Relaxed crystal structures

Bi4Te5Se (C2/m), relaxed in r2SCAN+rVV10:
{"group": "C2/m", "cell": {"a": 19.264, "b": 4.36, "c": 8.583, "beta": 103.84}, "sites": [["Bi", "4i", 0.1726, 0, 0.5785], ["Bi", "4i", 0.484, 0, 0.2442], ["Te", "2a", 0, 0, 0], ["Te", "4i", 0.3309, 0, 0.6853], ["Te", "4i", 0.3305, 0, 0.1561], ["Se", "2c", 0, 0, 0.5]]}

Bi4Te5Se (R-3m), relaxed in r2SCAN+rVV10:
{"group": "R-3m", "cell": {"a": 4.348, "c": 62.357}, "sites": [["Se", "3a", 0, 0, 0], ["Te", "3b", 0, 0, 0.5], ["Te", "6c", 0, 0, 0.1058], ["Te", "6c", 0, 0, 0.3905], ["Bi", "6c", 0, 0, 0.1997], ["Bi", "6c", 0, 0, 0.304]]}

In3TeSe3 (R-3), relaxed in r2SCAN+rVV10:
{"group": "R-3", "cell": {"a": 6.995, "c": 29.294}, "sites": [["In", "18f", 0.0003, 0.3521, 0.4285], ["Te", "6c", 0, 0, 0.1668], ["Se", "18f", 0.0008, 0.3174, 0.6149]]}

In3TeSe3 (C2/m), relaxed in r2SCAN+rVV10:
{"group": "C2/m", "cell": {"a": 19.791, "b": 4.081, "c": 9.935, "beta": 102.31}, "sites": [["In", "2a", 0, 0, 0], ["In", "2d", 0, 0.5, 0.5], ["In", "4i", 0.6343, 0, 0.8822], ["In", "4i", 0.7212, 0, 0.3288], ["Se", "4i", 0.5888, 0, 0.1104], ["Se", "4i", 0.2424, 0, 0.1533], ["Se", "4i", 0.0575, 0, 0.7667], ["Te", "4i", 0.1516, 0, 0.4648]]}

Cd2ZnTe2Se (Cmc21), relaxed in r2SCAN+rVV10:
{"group": "Cmc2_1", "cell": {"a": 13.283, "b": 7.594, "c": 7.158}, "sites": [["Cd", "8b", 0.1564, 0.1779, 0], ["Zn", "4a", 0, 0.3558, 0.4768], ["Te", "8b", 0.1562, 0.1794, 0.6063], ["Se", "4a", 0, 0.3562, 0.1321]]}

Ag2TeSe2 (C2/m), relaxed in r2SCAN+rVV10:
{"group": "C2/m", "cell": {"a": 8.122, "b": 3.854, "c": 7.768, "beta": 99.73}, "sites": [["Ag", "4i", 0.1648, 0, 0.5956], ["Te", "2a", 0, 0, 0], ["Se", "4i", 0.4789, 0, 0.732]]}

Ag2TeSe2 (Cmc21), relaxed in r2SCAN+rVV10:
{"group": "Cmc2_1", "cell": {"a": 7.938, "b": 8.635, "c": 7.774}, "sites": [["Ag", "8b", 0.1888, 0.0036, 0.307], ["Se", "8b", 0.2474, 0.1797, 0.0534], ["Te", "4a", 0, 0.3671, 0.1129]]}
